Relaxed structures: P21 HfZrO4(001) [ferroelectric hafnia (100)] on R-3 MgPdF6(01-12)

1 cell of HfZrO4(001) on 1 of MgPdF6(01-12), with [100] along [2-1-10]; the film is strained by +4.9% and −3.6% in the plane and +0.4% along its normal. The learned potential PET-MAD placed the film on the substrate, for up to three pairs of terminations. DFT then relaxed up to 6 Å on each side of the interface, with the rest of the substrate held and the rest of the film rigid, and the same atoms of each slab alone.

The interface (36 F, 8 Hf, 6 Mg, 32 O, 6 Pd and 8 Zr atoms), relaxed in r2SCAN+rVV10:
96
Lattice="4.859 0 0 0 5.3086 0 0 0 56" pbc="T T F"
F 4.172 2.333 6.822
F 0.878 0.51 8.004
F 1.552 3.158 8.007
Pd 0.008 2.142 8.538
Mg 2.35 4.762 8.755
F 3.323 1.123 9.046
F 4.024 3.791 9.055
F 0.721 1.931 10.357
F 1.63 4.591 10.524
F 3.959 0.047 11.66
F 3.241 2.742 11.684
Mg 0.004 1.725 12.201
Pd 2.421 4.377 12.255
F 1.609 0.714 12.78
F 0.874 3.404 12.794
F 3.165 4.155 14
F 4.123 1.514 14.064
F 1.556 2.265 15.271
F 0.82 4.954 15.285
Pd 0 1.292 15.819
Mg 2.429 3.946 15.819
F 3.303 0.319 16.367
F 4.039 2.938 16.352
F 0.736 1.07 17.573
F 1.694 3.737 17.637
F 3.986 4.488 18.843
F 3.25 1.869 18.857
Mg 0 0.861 19.391
Pd 2.429 3.515 19.391
F 0.874 2.543 19.939
F 1.609 5.162 19.925
F 3.165 3.293 21.145
F 4.123 0.653 21.209
F 1.556 1.403 22.416
F 0.82 4.093 22.43
Pd 0.005 0.431 22.964
Mg 2.43 3.085 22.967
F 4.058 2.084 23.479
F 3.296 4.782 23.496
F 0.752 0.206 24.711
F 1.709 2.773 24.812
F 4.109 3.668 25.789
F 3.428 1.081 25.953
Pd 2.619 2.71 26.495
Mg 0.048 5.275 26.621
F 1.836 4.422 26.866
F 1.131 1.593 27.233
F 3.712 2.808 28.158
O 4.215 0.145 28.494
O 1.425 3.322 29.113
Hf 0.35 1.656 29.486
Hf 2.962 4.356 29.777
O 1.957 0.805 30.25
O 4.231 2.936 30.777
O 4.242 0.321 31.12
O 2.01 3.594 31.634
Zr 2.949 1.664 32.109
Zr 0.342 4.308 32.453
O 1.292 0.933 32.964
O 3.886 2.948 33.493
O 3.871 0.307 33.733
O 1.317 3.548 34.225
Hf 0.328 1.655 34.737
Hf 2.963 4.31 35.106
O 1.978 0.9 35.616
O 4.284 2.96 36.128
O 4.279 0.303 36.323
O 2.001 3.571 36.852
Zr 2.955 1.638 37.373
Zr 0.339 4.292 37.737
O 1.293 0.914 38.258
O 3.874 2.955 38.787
O 3.871 0.302 38.981
O 1.318 3.548 39.493
Hf 0.329 1.655 40.004
Hf 2.964 4.31 40.374
O 1.979 0.9 40.883
O 4.285 2.96 41.396
O 4.28 0.303 41.591
O 2.002 3.571 42.119
Zr 2.957 1.638 42.641
Zr 0.34 4.292 43.004
O 1.295 0.914 43.525
O 3.89 2.955 43.99
O 3.891 0.286 44.362
O 1.344 3.476 44.744
Hf 0.36 1.684 45.282
Hf 2.924 4.285 45.68
O 1.809 0.69 46.237
O 4.147 2.873 46.564
O 4.09 0.184 47.17
O 1.822 3.274 47.377
Zr 2.847 1.625 48.056
Zr 0.343 4.209 48.278
O 1.601 0.361 49.005
O 4.077 2.832 49.182

The strained slab of P21 HfZrO4(001) [ferroelectric hafnia (100)] alone (8 Hf, 32 O and 8 Zr atoms), relaxed in r2SCAN+rVV10:
48
Lattice="4.859 0 0 0 5.3086 0 0 0 34.56" pbc="T T F"
O 4.082 0.137 6.985
O 1.628 2.965 7.197
Hf 0.357 1.506 7.872
Hf 2.874 4.244 8.11
O 1.81 0.556 8.765
O 4.151 2.817 8.978
O 4.153 0.2 9.572
O 1.884 3.362 9.925
Zr 2.934 1.591 10.487
Zr 0.373 4.292 10.846
O 1.316 0.833 11.4
O 3.907 2.915 11.82
O 3.883 0.278 12.16
O 1.328 3.515 12.624
Hf 0.339 1.622 13.136
Hf 2.973 4.277 13.505
O 1.988 0.867 14.015
O 4.294 2.927 14.527
O 4.289 0.27 14.722
O 2.012 3.539 15.251
Zr 2.966 1.605 15.772
Zr 0.35 4.26 16.136
O 1.304 0.881 16.657
O 3.885 2.922 17.186
O 3.881 0.269 17.38
O 1.329 3.515 17.892
Hf 0.34 1.622 18.403
Hf 2.974 4.277 18.773
O 1.989 0.867 19.282
O 4.295 2.927 19.795
O 4.29 0.27 19.99
O 2.013 3.539 20.518
Zr 2.967 1.605 21.039
Zr 0.351 4.26 21.403
O 1.305 0.881 21.924
O 3.901 2.923 22.389
O 3.902 0.253 22.761
O 1.355 3.443 23.143
Hf 0.37 1.651 23.681
Hf 2.934 4.253 24.079
O 1.819 0.657 24.636
O 4.158 2.84 24.963
O 4.101 0.151 25.569
O 1.833 3.242 25.776
Zr 2.858 1.592 26.455
Zr 0.353 4.176 26.677
O 1.612 0.328 27.404
O 4.087 2.799 27.581

The interface (36 F, 8 Hf, 6 Mg, 32 O, 6 Pd and 8 Zr atoms), relaxed in r2SCAN+rVV10:
96
Lattice="4.859 0 0 0 5.3086 0 0 0 56" pbc="T T F"
F 4.172 2.333 6.815
F 0.878 0.51 7.997
F 1.552 3.158 8
Pd 0.008 2.142 8.531
Mg 2.35 4.762 8.749
F 3.323 1.123 9.039
F 4.024 3.791 9.048
F 0.721 1.931 10.35
F 1.63 4.591 10.518
F 3.959 0.047 11.653
F 3.241 2.742 11.677
Mg 0.004 1.725 12.195
Pd 2.421 4.377 12.248
F 1.609 0.714 12.773
F 0.874 3.404 12.787
F 3.165 4.155 13.994
F 4.123 1.514 14.058
F 1.556 2.265 15.264
F 0.82 4.954 15.278
Pd 0 1.292 15.812
Mg 2.429 3.946 15.812
F 4.039 2.938 16.346
F 3.303 0.319 16.36
F 0.736 1.07 17.566
F 1.694 3.737 17.63
F 3.986 4.488 18.836
F 3.25 1.869 18.851
Mg 0 0.861 19.384
Pd 2.429 3.515 19.384
F 0.874 2.543 19.932
F 1.609 5.162 19.918
F 3.165 3.293 21.139
F 4.123 0.653 21.203
F 1.556 1.403 22.409
F 0.82 4.093 22.423
Pd 0.005 0.431 22.958
Mg 2.431 3.085 22.958
F 4.057 2.084 23.473
F 3.297 4.78 23.491
F 0.746 0.204 24.707
F 1.707 2.776 24.801
F 4.103 3.665 25.794
F 3.42 1.077 25.947
Pd 2.608 2.706 26.485
Mg 0.042 5.277 26.62
F 1.828 4.418 26.863
F 1.123 1.599 27.213
F 3.666 2.785 28.158
O 4.207 0.137 28.499
O 1.372 3.336 29.114
Zr 0.333 1.639 29.518
Zr 2.933 4.327 29.785
O 1.963 0.811 30.284
O 4.194 2.916 30.818
O 4.226 0.29 31.16
O 1.943 3.507 31.652
Hf 2.927 1.639 32.123
Hf 0.31 4.283 32.483
O 1.298 0.86 32.986
O 3.859 2.912 33.493
O 3.856 0.274 33.746
O 1.271 3.547 34.242
Zr 0.317 1.613 34.763
Zr 2.933 4.268 35.127
O 1.979 0.889 35.648
O 4.257 2.93 36.177
O 4.261 0.277 36.371
O 1.954 3.523 36.883
Hf 2.943 1.63 37.394
Hf 0.308 4.285 37.764
O 1.293 0.875 38.273
O 3.846 2.935 38.786
O 3.851 0.278 38.981
O 1.27 3.547 39.509
Zr 0.316 1.613 40.031
Zr 2.932 4.268 40.394
O 1.978 0.889 40.915
O 4.256 2.93 41.444
O 4.259 0.277 41.639
O 1.953 3.523 42.15
Hf 2.942 1.63 42.661
Hf 0.307 4.285 43.031
O 1.292 0.875 43.541
O 3.859 2.944 44.001
O 3.876 0.273 44.354
O 1.289 3.49 44.769
Zr 0.35 1.652 45.321
Zr 2.906 4.254 45.682
O 1.829 0.689 46.263
O 4.09 2.828 46.588
O 4.098 0.152 47.212
O 1.76 3.209 47.407
Hf 2.832 1.599 48.065
Hf 0.329 4.182 48.317
O 1.587 0.319 49.004
O 4.038 2.807 49.189

The strained slab of P21 HfZrO4(001) [ferroelectric hafnia (100)] alone (8 Hf, 32 O and 8 Zr atoms), relaxed in r2SCAN+rVV10:
48
Lattice="4.859 0 0 0 5.3086 0 0 0 34.56" pbc="T T F"
O 4.074 0.108 6.984
O 1.593 2.959 7.18
Zr 0.338 1.481 7.887
Zr 2.848 4.215 8.11
O 1.825 0.56 8.785
O 4.092 2.772 8.997
O 4.152 0.162 9.598
O 1.81 3.291 9.937
Hf 2.913 1.562 10.481
Hf 0.348 4.267 10.882
O 1.33 0.763 11.417
O 3.881 2.87 11.803
O 3.875 0.235 12.171
O 1.284 3.505 12.636
Zr 0.33 1.571 13.157
Zr 2.946 4.226 13.521
O 1.992 0.847 14.042
O 4.27 2.889 14.571
O 4.273 0.235 14.765
O 1.967 3.481 15.277
Hf 2.956 1.588 15.788
Hf 0.321 4.244 16.158
O 1.306 0.834 16.667
O 3.859 2.893 17.18
O 3.864 0.236 17.375
O 1.283 3.505 17.903
Zr 0.329 1.571 18.425
Zr 2.945 4.226 18.788
O 1.99 0.847 19.309
O 4.269 2.889 19.838
O 4.272 0.235 20.033
O 1.966 3.481 20.544
Hf 2.955 1.588 21.055
Hf 0.32 4.244 21.425
O 1.305 0.834 21.934
O 3.872 2.902 22.395
O 3.889 0.231 22.747
O 1.302 3.448 23.163
Zr 0.363 1.61 23.715
Zr 2.919 4.212 24.076
O 1.842 0.647 24.657
O 4.103 2.786 24.982
O 4.11 0.111 25.606
O 1.773 3.167 25.801
Hf 2.845 1.557 26.459
Hf 0.342 4.14 26.711
O 1.6 0.277 27.398
O 4.051 2.765 27.583
